Relaxed structures from a DFT study of an O vacancy near the interface of amorphous La2O3 on amorphous SiO2

They can include metastable forms and reference structures, such as a clean host or a free molecule. Learned potentials proposed many of the starting structures, and made any amorphous part.

A reaction's end (HLa36O123Si35, charge +1), relaxed in r2SCAN:
195
Lattice="11 0 0 0 11 0 0 0 26.0342" pbc="T T T"
Si 1.343 3.886 0.055
O 4.574 5.763 0.05
La 4.86 10.448 0.056
O 5.717 8.102 0.268
O 0.911 8.184 0.343
La 1.294 0.861 0.449
O 7.37 10.84 0.571
O 9.937 0.417 0.822
La 8.695 2.971 0.756
O 2.714 3.342 0.812
O 0.1 3.291 0.908
La 10.303 6.429 0.91
O 2.979 10.463 1.106
La 2.776 7.014 1.373
O 6.072 3.223 1.508
O 8.737 4.981 2.185
La 7.223 8.973 2.421
O 5.348 10.54 2.45
O 0.865 6.114 2.607
O 9.524 8.36 2.636
La 6.404 5.277 2.728
O 8.569 2.022 2.833
O 1.27 0.96 2.927
O 4.048 5.688 2.928
La 10.027 0.033 3.29
La 2.637 3.778 3.286
La 6.329 1.513 3.396
O 2.699 8.296 3.381
La 3.07 10.618 3.473
O 6.403 7.452 3.956
O 4.046 2.228 4.101
La 9.562 3.918 4.231
La 0.185 7.614 4.241
O 7.89 10.272 4.362
O 6.905 3.967 4.51
O 0.934 3.64 4.86
La 4.029 7.135 4.896
O 0.423 9.885 4.943
O 10.025 1.642 5.045
O 3.547 4.944 5.644
O 9.999 5.772 5.663
O 6.195 1.29 5.799
La 1.15 1.472 5.815
La 7.511 8.536 5.993
La 5.27 3.467 6.127
O 1.841 7.382 6.117
O 2.972 10.769 6.071
La 8.414 1.05 6.499
La 1.378 5.119 6.708
O 5.308 8.182 6.749
La 1.34 9.378 7.133
O 9.364 8.148 7.438
La 4.916 10.708 7.386
O 8.685 3.198 7.557
O 7.388 10.274 7.608
O 10.676 0.277 7.735
O 1.496 2.824 7.713
La 8.87 5.806 7.847
O 6.081 5.007 8.067
O 4.988 2.02 8.264
O 10.906 5.303 8.629
La 4.665 6.827 8.74
O 3.268 9.424 8.688
O 2.842 5.417 8.838
La 10.535 2.788 9.137
La 9.272 9.787 9.122
La 6.98 3.08 9.237
La 3.161 2.973 9.344
O 8.837 1.366 9.982
O 8.606 4.505 10.168
La 1.188 6.044 10.448
H 6.775 6.822 10.367
O 0.312 8.828 10.49
O 1.134 3.692 10.72
O 2.532 1.199 10.822
La 2.54 9.796 10.844
O 6.085 6.487 11.056
O 3.265 7.369 11.091
O 4.151 3.814 11.524
O 8.482 9.907 11.493
O 6.566 2.49 11.552
La 6.522 8.862 11.815
La 8.553 1.202 12.197
La 8.171 5.322 12.157
O 4.936 10.555 12.24
Si 5.403 3.217 12.399
La 2.007 2.584 12.542
O 10.643 6.268 12.673
La 10.268 8.78 12.655
La 4.215 6.119 12.767
O 0.047 1.429 12.991
O 1.533 9.599 13.108
O 5.996 4.495 13.184
O 1.946 5.09 13.155
O 4.659 2.062 13.332
O 8.913 3.377 13.273
O 8.152 7.676 13.354
Si 4.802 0.443 13.573
Si 0.588 5.644 13.844
O 5.689 7.704 13.884
O 9.556 10.67 14.044
O 3.397 0.129 14.321
Si 10.655 0.772 14.439
O 6.145 0.237 14.506
Si 2.098 10.163 14.499
Si 7.125 7.733 14.631
O 10.803 4.504 14.708
Si 9.518 3.485 14.76
O 0.985 6.858 14.901
O 0.964 0.121 15.191
O 10.026 2.035 15.299
O 3.551 6.337 15.407
O 2.578 8.894 15.399
O 7.342 9.102 15.478
O 8.326 4.057 15.718
O 7.459 6.525 15.651
Si 2.265 7.357 15.755
Si 6.699 10.52 15.876
O 5.67 4.729 16.18
Si 7.267 5.098 16.37
Si 4.259 5.391 16.594
O 7.791 0.431 16.654
O 3.127 4.284 16.942
O 5.429 10.3 16.855
O 2.106 7.293 17.363
O 0.969 2.892 17.721
O 4.505 6.389 17.845
Si 8.274 1.159 18.017
O 7.615 5.167 17.962
O 9.885 1.337 18.099
O 7.558 2.602 18.176
Si 2.377 3.54 18.174
Si 3.362 7.413 18.404
Si 5.183 9.897 18.4
O 3.926 8.904 18.476
O 3.396 2.388 18.654
Si 10.753 2.547 18.746
O 9.762 3.826 18.917
Si 8.141 3.943 18.89
O 6.527 9.178 18.999
O 4.825 0.231 19.244
O 7.851 0.355 19.344
O 1.959 4.571 19.361
Si 3.758 1.3 19.791
O 2.91 6.945 19.856
Si 7.584 9.919 19.994
O 0.378 2.168 20.201
O 2.425 0.517 20.269
O 9.023 9.209 20.25
O 7.608 4.068 20.409
Si 2.515 5.535 20.532
O 4.403 2.139 21.024
Si 1.095 0.998 21.075
O 3.839 4.795 21.08
O 0.318 8.208 21.214
O 0.025 10.804 21.167
Si 10.24 9.409 21.328
O 6.776 10.11 21.378
O 1.49 5.935 21.731
Si 4.393 3.514 21.871
Si 7.447 3.811 21.989
Si 1.326 7.481 22.258
O 2.849 8.096 22.263
O 5.871 3.852 22.389
O 1.622 1.537 22.512
O 8.013 2.353 22.461
O 8.15 4.993 22.818
O 9.544 9.407 22.778
Si 6.288 10.073 22.886
O 4.738 9.679 23.136
O 3.489 3.322 23.207
Si 3.852 8.356 23.483
O 6.381 0.536 23.57
O 7.157 9.002 23.727
Si 2.436 2.175 23.763
O 0.81 7.751 23.765
Si 7.56 1.64 23.858
O 4.875 7.167 23.85
O 8.995 7.118 24.038
Si 8.739 8.691 23.954
Si 8.313 5.659 24.28
O 8.798 0.843 24.561
O 1.333 2.969 24.677
O 0.932 10.326 24.746
O 3.343 1.306 24.785
O 6.992 2.705 24.899
O 3.019 8.661 24.859
O 6.867 5.939 25.003
Si 1.308 8.811 24.956
O 9.219 4.875 25.315
Si 5.529 6.819 25.323
O 9.14 9.297 25.399
La 4.859 3.482 25.662
O 1.356 5.466 25.926
Si 8.809 10.831 25.878

A reaction's end (HLa36O123Si35, charge +1), relaxed in r2SCAN:
195
Lattice="11 0 0 0 11 0 0 0 26.0342" pbc="T T T"
O 4.553 5.796 0.035
Si 1.369 3.896 0.072
O 5.74 8.115 0.257
O 0.925 8.202 0.343
La 1.333 0.856 0.449
O 7.4 10.86 0.537
La 8.714 2.983 0.741
O 9.963 0.452 0.785
O 2.746 3.355 0.819
O 0.123 3.323 0.938
La 10.339 6.426 0.879
O 3.016 10.421 1.063
La 2.807 7.065 1.376
O 6.091 3.295 1.52
O 8.777 5.019 2.155
La 7.23 9.012 2.374
O 5.394 10.593 2.396
O 0.899 6.118 2.587
O 9.517 8.391 2.686
O 8.597 2.059 2.818
La 6.474 5.331 2.764
O 1.304 0.906 2.908
O 4.113 5.782 2.95
La 10.057 0.033 3.252
La 2.741 3.849 3.287
La 6.36 1.565 3.393
O 2.716 8.302 3.414
La 3.169 10.636 3.43
O 6.427 7.538 3.998
O 4.043 2.208 4.074
La 9.695 3.953 4.15
La 0.257 7.609 4.241
O 7.909 10.366 4.289
O 6.949 4.012 4.52
O 1.035 3.68 4.841
La 4.057 7.168 4.939
O 10.13 1.695 4.978
O 0.304 9.876 4.991
O 3.615 4.977 5.613
O 10.025 5.779 5.623
La 1.25 1.491 5.718
O 6.215 1.367 5.788
La 7.759 8.589 5.877
O 3.036 10.702 5.929
O 1.874 7.388 6.138
La 5.337 3.514 6.176
La 8.476 1.098 6.394
La 1.47 5.105 6.761
O 5.483 8.182 6.892
La 1.322 9.432 7.134
O 7.497 10.29 7.429
La 4.923 10.792 7.377
O 9.339 8.081 7.528
O 8.755 3.157 7.581
O 1.56 2.751 7.664
O 10.609 0.344 7.762
La 8.887 5.699 7.812
H 5.864 8.364 7.815
O 6.221 4.897 8.074
O 5.025 2.022 8.266
O 10.932 5.207 8.614
O 3.027 9.918 8.631
O 2.879 5.237 8.882
La 10.593 2.663 9.089
La 9.24 9.832 9.114
La 4.85 6.433 9.2
La 7.054 2.958 9.28
La 3.142 2.796 9.401
O 8.842 1.345 10.041
O 8.503 4.607 10.139
La 1.2 5.926 10.484
O 0.267 8.788 10.505
O 1.114 3.587 10.732
La 2.564 9.769 10.848
O 2.513 1.14 10.955
O 3.226 7.238 11.07
O 6.045 6.49 11.258
O 8.472 9.802 11.448
O 4.144 3.787 11.501
O 6.548 2.465 11.585
La 6.441 8.787 11.767
La 8.008 5.303 12.173
La 8.505 1.124 12.255
O 4.857 10.463 12.308
Si 5.353 3.165 12.415
La 1.954 2.554 12.614
O 10.614 6.251 12.656
La 10.265 8.749 12.653
La 4.226 6.098 12.866
O 10.987 1.4 13.015
O 1.901 5.059 13.15
O 1.513 9.602 13.122
O 4.591 2.001 13.315
O 8.834 3.328 13.27
O 5.917 4.409 13.268
O 8.124 7.627 13.349
Si 4.749 0.391 13.611
Si 0.54 5.616 13.833
O 5.65 7.715 13.954
O 9.513 10.635 14.062
O 3.364 0.107 14.408
O 6.117 0.238 14.523
Si 10.605 0.743 14.465
Si 2.057 10.145 14.528
Si 7.114 7.736 14.635
Si 9.459 3.455 14.744
O 10.755 4.46 14.676
O 0.939 6.812 14.915
O 0.914 0.099 15.218
O 9.964 2.01 15.31
O 3.505 6.318 15.441
O 2.51 8.863 15.422
O 7.361 9.108 15.472
O 8.289 4.053 15.714
O 7.449 6.534 15.67
Si 2.208 7.326 15.777
Si 6.689 10.509 15.879
O 5.649 4.742 16.201
Si 7.25 5.105 16.376
Si 4.234 5.384 16.622
O 7.77 0.432 16.66
O 5.424 10.268 16.863
O 3.115 4.265 16.965
O 2.062 7.273 17.389
O 0.955 2.877 17.737
O 4.472 6.383 17.872
Si 8.257 1.154 18.021
O 7.611 5.166 17.966
O 9.868 1.327 18.113
O 7.545 2.598 18.189
Si 2.363 3.521 18.193
Si 3.326 7.408 18.419
Si 5.169 9.876 18.407
O 3.9 8.896 18.488
O 3.383 2.368 18.669
Si 10.739 2.534 18.76
O 9.751 3.814 18.935
Si 8.131 3.942 18.893
O 6.512 9.154 19.009
O 4.819 0.214 19.253
O 7.83 0.341 19.342
O 1.946 4.55 19.384
Si 3.757 1.285 19.805
O 2.876 6.939 19.871
Si 7.582 9.899 19.985
O 0.369 2.152 20.213
O 9.03 9.201 20.231
O 2.427 0.506 20.296
O 7.588 4.082 20.408
Si 2.504 5.523 20.545
O 4.406 2.135 21.032
Si 1.092 0.99 21.091
O 3.84 4.794 21.082
O 0.316 8.192 21.213
O 0.029 10.789 21.181
Si 10.24 9.395 21.319
O 6.793 10.085 21.381
O 1.488 5.92 21.755
Si 4.389 3.513 21.874
Si 7.436 3.825 21.986
Si 1.326 7.473 22.261
O 2.851 8.088 22.261
O 5.864 3.853 22.403
O 1.615 1.539 22.527
O 8.014 2.371 22.454
O 8.136 5.012 22.813
O 9.53 9.388 22.761
Si 6.295 10.073 22.882
O 4.742 9.682 23.127
O 3.483 3.328 23.209
Si 3.862 8.352 23.471
O 6.383 0.545 23.551
Si 7.565 1.645 23.843
Si 2.44 2.178 23.771
O 4.904 7.177 23.834
O 0.809 7.757 23.767
O 7.158 9.021 23.754
Si 8.74 8.696 23.958
O 8.982 7.122 24.064
Si 8.308 5.657 24.282
O 8.816 0.846 24.519
O 1.345 2.962 24.703
O 0.957 10.335 24.738
O 3.36 1.308 24.783
O 3.032 8.649 24.848
O 6.999 2.694 24.903
Si 1.324 8.819 24.949
O 6.862 5.917 25.02
O 9.234 4.869 25.295
Si 5.537 6.831 25.317
O 9.174 9.31 25.39
La 4.885 3.524 25.664
Si 8.839 10.851 25.846
O 1.385 5.474 25.919
La 4.886 10.474 26.031

A reaction's end (HLa36O123Si35, charge +1), relaxed in r2SCAN:
195
Lattice="11 0 0 0 11 0 0 0 26.0342" pbc="T T T"
O 4.532 5.765 0.025
La 4.892 10.437 0.043
Si 1.338 3.881 0.072
O 5.703 8.088 0.28
O 0.917 8.188 0.34
La 1.319 0.847 0.459
O 7.392 10.815 0.587
O 9.954 0.422 0.817
La 8.698 2.968 0.763
O 2.715 3.34 0.824
O 0.098 3.291 0.934
La 10.308 6.434 0.888
O 3.006 10.428 1.088
La 2.787 7.04 1.375
O 6.054 3.257 1.543
O 8.751 4.984 2.183
O 5.372 10.559 2.447
La 7.234 8.981 2.475
O 0.88 6.105 2.589
O 9.523 8.355 2.614
La 6.433 5.3 2.778
O 1.281 0.911 2.939
O 8.567 2.026 2.851
O 4.083 5.742 2.94
La 10.036 0.019 3.277
La 2.7 3.839 3.285
La 6.32 1.542 3.412
O 2.684 8.291 3.406
La 3.128 10.599 3.456
O 6.394 7.475 4.04
O 4.023 2.227 4.123
La 9.629 3.918 4.185
La 0.208 7.595 4.22
O 7.905 10.269 4.39
O 6.924 3.989 4.548
O 0.983 3.675 4.842
O 10.104 1.663 5.023
La 4.017 7.149 4.961
O 0.329 9.864 4.964
O 3.573 4.944 5.629
O 9.996 5.784 5.648
La 1.24 1.505 5.712
O 6.208 1.324 5.802
O 3.022 10.705 5.979
O 1.808 7.37 6.127
La 7.445 8.498 6.081
La 5.287 3.457 6.172
La 8.43 0.99 6.412
La 1.42 5.112 6.746
O 5.299 8.14 6.883
La 1.352 9.442 7.1
La 4.893 10.659 7.505
O 8.717 3.066 7.592
O 7.395 10.304 7.63
O 1.526 2.757 7.682
O 10.602 0.22 7.793
La 8.816 5.591 7.797
O 8.886 7.915 7.847
O 6.208 4.939 8.084
O 4.999 1.998 8.3
O 10.919 5.203 8.616
O 2.994 9.791 8.661
O 2.909 5.36 8.865
La 4.833 6.715 8.973
La 10.581 2.689 9.125
La 9.277 9.845 9.18
La 7.012 2.936 9.273
La 3.151 2.905 9.38
H 5.415 9.118 9.708
O 8.861 1.335 10.078
O 8.515 4.548 10.135
La 1.191 6.002 10.442
O 0.243 8.758 10.55
O 1.119 3.65 10.719
O 2.508 1.193 10.898
La 2.595 9.796 10.883
O 6.126 6.642 11.117
O 3.232 7.322 11.082
O 4.133 3.798 11.518
O 8.455 9.792 11.454
O 6.51 2.414 11.581
La 6.387 8.828 11.832
La 8.024 5.339 12.136
La 8.501 1.148 12.275
Si 5.354 3.174 12.412
O 4.777 10.508 12.361
La 1.954 2.587 12.582
O 10.61 6.264 12.629
La 10.268 8.761 12.694
La 4.225 6.112 12.774
O 10.997 1.426 13.032
O 1.912 5.095 13.127
O 1.51 9.664 13.134
O 5.96 4.453 13.188
O 8.825 3.362 13.261
O 4.586 2.057 13.364
O 8.143 7.616 13.385
Si 4.714 0.443 13.66
Si 0.545 5.638 13.805
O 5.66 7.699 13.939
O 9.499 10.669 14.062
O 3.333 0.177 14.471
O 6.099 0.257 14.538
Si 10.597 0.771 14.478
Si 2.044 10.183 14.554
Si 9.457 3.489 14.735
O 10.763 4.482 14.653
Si 7.115 7.729 14.651
O 0.935 6.847 14.879
O 0.88 0.103 15.253
O 9.95 2.043 15.309
O 3.499 6.321 15.403
O 2.518 8.881 15.409
O 7.344 9.124 15.452
O 8.294 4.09 15.711
O 7.426 6.56 15.723
Si 2.211 7.339 15.748
Si 6.683 10.521 15.886
O 5.64 4.738 16.176
Si 7.235 5.112 16.39
Si 4.224 5.389 16.59
O 7.779 0.434 16.653
O 3.105 4.273 16.949
O 5.429 10.276 16.88
O 2.06 7.274 17.359
O 0.944 2.89 17.733
O 4.468 6.392 17.836
Si 8.258 1.15 18.021
O 7.577 5.152 17.984
O 9.867 1.33 18.113
O 7.537 2.59 18.187
Si 2.361 3.523 18.18
Si 3.32 7.408 18.396
Si 5.159 9.877 18.42
O 3.887 8.899 18.472
O 3.376 2.36 18.644
Si 10.732 2.542 18.76
O 9.736 3.818 18.933
Si 8.114 3.93 18.904
O 6.492 9.15 19.037
O 4.804 0.212 19.264
O 7.827 0.33 19.334
O 1.957 4.543 19.382
Si 3.738 1.289 19.797
O 2.875 6.937 19.849
Si 7.571 9.9 20
O 0.356 2.162 20.215
O 9.014 9.194 20.244
O 2.406 0.511 20.284
O 7.579 4.05 20.424
Si 2.506 5.528 20.539
O 4.378 2.147 21.021
Si 1.075 0.993 21.089
O 3.842 4.81 21.092
O 0.313 8.2 21.21
O 0.007 10.796 21.176
Si 10.229 9.396 21.325
O 6.794 10.116 21.397
O 1.48 5.925 21.739
Si 4.373 3.515 21.879
Si 7.425 3.801 22.005
Si 1.32 7.475 22.256
O 2.847 8.083 22.258
O 5.851 3.831 22.414
O 1.602 1.531 22.526
O 8 2.349 22.482
O 8.123 4.99 22.827
O 9.528 9.384 22.772
Si 6.286 10.071 22.897
O 4.735 9.674 23.125
O 3.459 3.327 23.207
Si 3.854 8.348 23.474
O 6.368 0.532 23.59
Si 2.422 2.171 23.773
O 4.891 7.17 23.841
O 0.803 7.754 23.762
O 7.151 9.009 23.755
Si 7.552 1.631 23.876
Si 8.733 8.684 23.962
O 8.973 7.107 24.057
Si 8.293 5.646 24.292
O 8.794 0.831 24.565
O 1.321 2.953 24.7
O 0.944 10.329 24.746
O 3.344 1.309 24.788
O 3.021 8.648 24.849
O 6.987 2.688 24.929
Si 1.314 8.812 24.95
O 6.85 5.916 25.027
O 9.21 4.861 25.315
Si 5.515 6.812 25.325
O 9.165 9.29 25.397
La 4.856 3.491 25.674
O 1.351 5.459 25.926
Si 8.825 10.82 25.882

A reaction's end (HLa36O123Si35, charge +1), relaxed in HSE06:
195
Lattice="11 0 0 0 11 0 0 0 26.0342" pbc="T T T"
Si 1.338 3.874 0.07
La 4.905 10.415 0.084
O 5.674 8.091 0.282
O 0.961 8.163 0.327
La 1.325 0.858 0.45
O 7.405 10.781 0.619
O 9.968 0.396 0.842
La 8.702 2.988 0.772
O 2.705 3.347 0.847
O 0.092 3.245 0.887
La 10.314 6.454 0.904
O 3.015 10.47 1.098
La 2.792 6.992 1.377
O 6.071 3.27 1.56
O 8.773 4.962 2.207
La 7.253 8.983 2.524
O 5.374 10.564 2.476
O 0.893 6.118 2.593
O 9.518 8.289 2.589
La 6.459 5.29 2.804
O 1.294 0.93 2.944
O 8.574 2.028 2.853
O 4.101 5.711 2.944
La 10.063 0.042 3.282
La 2.716 3.831 3.309
La 6.327 1.542 3.406
O 2.73 8.271 3.387
La 3.096 10.568 3.447
O 4.103 2.301 4.136
O 6.392 7.469 4.056
La 9.614 3.902 4.204
La 0.203 7.583 4.209
O 7.947 10.23 4.411
O 6.965 4.019 4.569
O 0.99 3.663 4.856
La 4.014 7.121 4.948
O 0.409 9.846 4.878
O 10.101 1.65 5.03
O 3.569 4.936 5.641
La 1.22 1.521 5.733
O 10.01 5.769 5.657
O 6.25 1.336 5.786
O 3.033 10.758 5.96
La 5.303 3.453 6.143
O 1.798 7.356 6.105
La 7.382 8.508 6.118
La 8.44 0.97 6.431
La 1.42 5.115 6.745
O 5.246 8.139 6.888
La 1.386 9.45 7.041
La 4.869 10.692 7.5
O 8.71 3.058 7.585
O 7.357 10.31 7.644
O 10.582 0.049 7.693
O 1.457 2.755 7.711
La 8.819 5.587 7.769
O 8.784 7.881 7.864
O 6.24 4.944 8.084
O 4.98 2.026 8.265
O 10.921 5.241 8.621
O 2.967 9.881 8.646
O 2.922 5.356 8.854
La 4.848 6.691 8.968
La 10.546 2.809 9.181
La 7.007 2.938 9.239
La 9.284 9.812 9.155
La 3.124 2.894 9.362
H 5.327 9.109 9.733
O 8.895 1.335 10.043
O 8.552 4.498 10.126
La 1.228 6.024 10.437
O 0.245 8.754 10.534
O 1.138 3.677 10.718
O 2.527 1.2 10.898
La 2.612 9.81 10.86
O 6.144 6.639 11.097
O 3.243 7.306 11.072
O 8.45 9.791 11.426
O 6.516 2.391 11.538
O 4.146 3.785 11.483
La 6.4 8.822 11.812
La 8.028 5.335 12.104
La 8.529 1.159 12.222
Si 5.367 3.157 12.368
O 4.807 10.492 12.371
La 1.981 2.598 12.567
O 10.655 6.285 12.608
La 10.273 8.768 12.656
La 4.251 6.102 12.752
O 0.02 1.471 13.01
O 5.979 4.441 13.128
O 1.941 5.099 13.123
O 1.505 9.678 13.1
O 8.821 3.371 13.235
O 4.6 2.052 13.333
O 8.166 7.602 13.361
Si 4.721 0.443 13.653
Si 0.571 5.645 13.789
O 5.692 7.678 13.904
O 9.519 10.698 13.99
O 3.322 0.189 14.436
Si 10.607 0.794 14.436
Si 2.037 10.191 14.52
O 6.078 0.278 14.564
O 10.769 4.487 14.611
Si 7.14 7.73 14.626
Si 9.462 3.501 14.703
O 0.955 6.834 14.882
O 0.874 0.11 15.217
O 9.949 2.054 15.275
O 3.521 6.336 15.395
O 2.513 8.888 15.369
O 7.353 9.144 15.398
O 8.311 4.118 15.681
O 7.449 6.586 15.724
Si 2.229 7.349 15.734
Si 6.695 10.526 15.882
O 5.667 4.769 16.169
Si 7.263 5.133 16.384
O 7.798 0.437 16.64
Si 4.247 5.409 16.584
O 3.138 4.288 16.947
O 5.47 10.252 16.896
O 2.087 7.304 17.345
O 0.98 2.89 17.726
O 4.487 6.413 17.826
Si 8.289 1.154 18.003
O 7.614 5.151 17.974
O 9.897 1.337 18.094
O 7.576 2.594 18.184
Si 2.394 3.528 18.171
Si 3.338 7.423 18.389
Si 5.186 9.877 18.436
O 3.911 8.907 18.487
O 3.408 2.362 18.622
Si 10.764 2.543 18.746
O 9.777 3.823 18.909
Si 8.158 3.933 18.897
O 6.51 9.15 19.068
O 4.828 0.221 19.26
O 7.86 0.325 19.306
O 1.989 4.538 19.379
Si 3.765 1.303 19.784
O 2.886 6.936 19.831
Si 7.601 9.913 20.003
O 0.376 2.161 20.204
O 9.044 9.21 20.245
O 2.434 0.534 20.279
O 7.654 4.049 20.425
Si 2.523 5.534 20.531
O 4.403 2.171 20.997
Si 1.105 1.006 21.086
O 3.853 4.824 21.099
O 0.335 8.212 21.206
O 0.046 10.803 21.178
Si 10.259 9.41 21.323
O 6.84 10.164 21.399
O 1.497 5.94 21.726
Si 4.405 3.529 21.865
Si 7.464 3.813 22.005
Si 1.347 7.488 22.245
O 2.87 8.096 22.241
O 5.886 3.853 22.371
O 1.634 1.546 22.521
O 8.02 2.366 22.515
O 8.149 5 22.839
O 9.557 9.402 22.766
Si 6.314 10.088 22.889
O 4.763 9.685 23.088
O 3.514 3.319 23.204
Si 3.875 8.372 23.453
O 6.391 0.536 23.605
O 7.175 9.016 23.732
Si 2.458 2.184 23.768
O 4.897 7.19 23.832
O 0.841 7.768 23.752
Si 7.554 1.649 23.903
Si 8.755 8.699 23.948
O 8.999 7.125 24.04
Si 8.304 5.677 24.295
O 8.789 0.867 24.621
O 1.361 2.978 24.684
O 3.359 1.328 24.801
O 3.048 8.686 24.826
O 0.956 10.328 24.773
O 6.968 2.698 24.949
Si 1.345 8.815 24.948
O 6.864 5.967 25.017
O 9.196 4.901 25.345
Si 5.512 6.826 25.313
O 9.175 9.306 25.381
La 4.848 3.484 25.715
Si 8.83 10.817 25.907
O 1.337 5.45 25.954
O 4.537 5.76 26.03

A reaction's end (HLa36O123Si35, charge +1), relaxed in HSE06:
195
Lattice="11 0 0 0 11 0 0 0 26.0342" pbc="T T T"
O 4.547 5.757 0.013
Si 1.321 3.87 0.069
La 4.849 10.429 0.085
O 5.665 8.104 0.275
O 0.938 8.157 0.331
La 1.278 0.86 0.449
O 7.362 10.803 0.6
La 8.679 2.987 0.769
O 2.685 3.34 0.846
O 9.931 0.383 0.852
O 0.074 3.234 0.876
La 10.288 6.452 0.935
O 2.968 10.49 1.113
La 2.759 6.966 1.381
O 6.07 3.237 1.538
O 8.742 4.959 2.214
La 7.213 8.965 2.448
O 5.333 10.548 2.465
O 0.851 6.128 2.623
O 9.495 8.294 2.616
O 8.563 2.019 2.837
La 6.423 5.258 2.779
O 1.261 0.949 2.941
O 4.054 5.663 2.935
La 10.024 0.043 3.298
La 2.661 3.77 3.313
La 6.333 1.496 3.402
O 2.724 8.277 3.365
La 3.036 10.577 3.456
O 6.383 7.447 3.975
O 4.116 2.299 4.127
La 9.564 3.9 4.236
La 0.154 7.594 4.25
O 7.886 10.247 4.345
O 6.943 3.984 4.551
O 0.949 3.617 4.87
La 4.008 7.111 4.891
O 0.44 9.858 4.894
O 10.01 1.634 5.056
O 3.549 4.94 5.664
O 10.027 5.734 5.676
O 6.219 1.289 5.798
La 1.125 1.476 5.818
La 7.432 8.557 6.011
O 2.972 10.802 6.036
La 5.278 3.452 6.109
O 1.813 7.365 6.104
La 8.417 1.044 6.526
La 1.373 5.109 6.71
O 5.248 8.153 6.77
La 1.367 9.398 7.086
O 9.24 8.099 7.413
La 4.888 10.744 7.389
O 8.668 3.177 7.578
O 7.349 10.287 7.618
O 10.645 0.15 7.682
O 1.441 2.803 7.729
La 8.868 5.797 7.837
O 6.11 5.013 8.078
O 4.97 2.042 8.243
O 10.904 5.315 8.634
La 4.701 6.764 8.723
O 3.211 9.556 8.67
O 2.851 5.389 8.832
La 9.247 9.747 9.1
La 10.508 2.852 9.171
La 6.974 3.076 9.236
La 3.126 2.944 9.335
O 8.857 1.373 9.968
O 8.607 4.474 10.181
La 1.219 6.039 10.441
H 6.766 6.81 10.383
O 0.304 8.835 10.484
O 1.141 3.7 10.717
O 2.523 1.197 10.827
La 2.517 9.802 10.829
O 6.101 6.476 11.072
O 3.267 7.351 11.075
O 6.558 2.452 11.533
O 4.156 3.796 11.494
O 8.475 9.912 11.474
La 6.532 8.862 11.822
La 8.572 1.207 12.166
La 8.175 5.318 12.154
O 4.95 10.535 12.26
Si 5.402 3.195 12.372
La 2.019 2.59 12.532
La 10.261 8.784 12.626
La 4.23 6.107 12.747
O 10.66 6.278 12.659
O 0.062 1.467 12.99
O 5.999 4.476 13.142
O 1.957 5.095 13.142
O 1.507 9.605 13.092
O 4.648 2.054 13.313
O 8.895 3.377 13.268
O 8.162 7.676 13.352
Si 4.789 0.439 13.577
Si 0.598 5.645 13.828
O 5.706 7.671 13.869
O 9.565 10.692 13.989
O 3.368 0.135 14.297
Si 10.655 0.787 14.418
O 6.107 0.254 14.539
Si 2.077 10.161 14.481
Si 7.134 7.733 14.627
Si 9.516 3.489 14.746
O 10.805 4.499 14.672
O 0.991 6.841 14.901
O 0.946 0.113 15.179
O 10.018 2.039 15.284
O 3.555 6.336 15.403
O 2.569 8.888 15.365
O 7.327 9.118 15.45
O 8.34 4.083 15.71
O 7.478 6.547 15.668
Si 2.268 7.355 15.743
Si 6.693 10.53 15.884
O 5.688 4.756 16.182
Si 7.285 5.115 16.379
O 7.796 0.443 16.641
Si 4.269 5.402 16.593
O 5.452 10.293 16.89
O 3.152 4.288 16.951
O 2.114 7.31 17.351
O 0.983 2.898 17.725
O 4.508 6.407 17.837
Si 8.288 1.163 18.005
O 7.633 5.165 17.969
O 9.897 1.345 18.093
O 7.579 2.606 18.185
Si 2.397 3.534 18.173
Si 3.362 7.421 18.398
Si 5.189 9.893 18.43
O 3.927 8.908 18.487
O 3.405 2.365 18.629
Si 10.768 2.548 18.746
O 9.783 3.829 18.913
Si 8.165 3.944 18.898
O 6.521 9.167 19.042
O 4.828 0.226 19.267
O 7.861 0.34 19.312
O 1.991 4.55 19.374
Si 3.763 1.305 19.79
O 2.903 6.94 19.84
Si 7.596 9.925 19.999
O 0.381 2.165 20.202
O 2.432 0.532 20.281
O 9.035 9.219 20.251
O 7.654 4.063 20.423
Si 2.522 5.539 20.533
O 4.399 2.17 21.004
Si 1.103 1.007 21.085
O 3.842 4.821 21.109
O 0.321 8.217 21.212
O 0.04 10.809 21.177
Si 10.249 9.419 21.33
O 6.814 10.161 21.386
O 1.487 5.946 21.72
Si 4.402 3.529 21.871
Si 7.463 3.818 22.002
Si 1.333 7.49 22.248
O 2.854 8.104 22.245
O 5.885 3.86 22.365
O 1.63 1.547 22.521
O 8.015 2.366 22.504
O 8.15 5 22.841
O 9.549 9.419 22.775
Si 6.299 10.087 22.881
O 4.748 9.687 23.095
O 3.517 3.312 23.213
Si 3.856 8.377 23.46
O 6.386 0.535 23.592
O 7.16 9.005 23.71
Si 2.45 2.183 23.771
O 4.868 7.187 23.841
O 0.83 7.76 23.756
Si 7.543 1.653 23.892
Si 8.739 8.701 23.943
O 8.999 7.131 24.026
Si 8.302 5.686 24.294
O 8.778 0.875 24.619
O 1.353 2.985 24.677
O 3.34 1.319 24.805
O 3.029 8.697 24.832
O 0.924 10.321 24.774
O 6.954 2.709 24.928
O 6.861 5.988 25.008
Si 1.322 8.811 24.954
Si 5.503 6.831 25.315
O 9.185 4.912 25.354
O 9.132 9.307 25.387
La 4.834 3.476 25.714
Si 8.796 10.824 25.903
O 1.317 5.448 25.971
